Relaxed surfaces of NbSc3C3 (Pm-3m)

Miller indices refer to the conventional cell with roughly a = 4.6 Å. A slab's termination, or an adsorbate's site, needn't be the most stable one. Unless it was free, the lattice is the bulk crystal's, which may come from another functional.

A (100) slab (9 C, 3 Nb and 9 Sc atoms), relaxed in r2SCAN with the first 7 atoms held:
21
Lattice="4.5661 0 0 0 4.5661 0 0 0 26.3153" pbc="T T F"
Nb 0 0 12.016
C 2.283 0 12.016
C 0 2.283 12.016
Sc 2.283 2.283 12.016
C 0 0 14.299
Sc 2.283 0 14.299
Sc 0 2.283 14.299
Sc 2.283 2.283 7.242
C 2.283 0 7.449
C 0 2.283 7.449
Nb 0 0 7.636
C 0 0 9.683
Sc 2.283 0 9.732
Sc 0 2.283 9.732
Nb 0 0 16.561
C 2.283 0 16.599
C 0 2.283 16.599
Sc 2.283 2.283 16.568
Sc 2.283 0 18.814
Sc 0 2.283 18.814
C 0 0 18.853
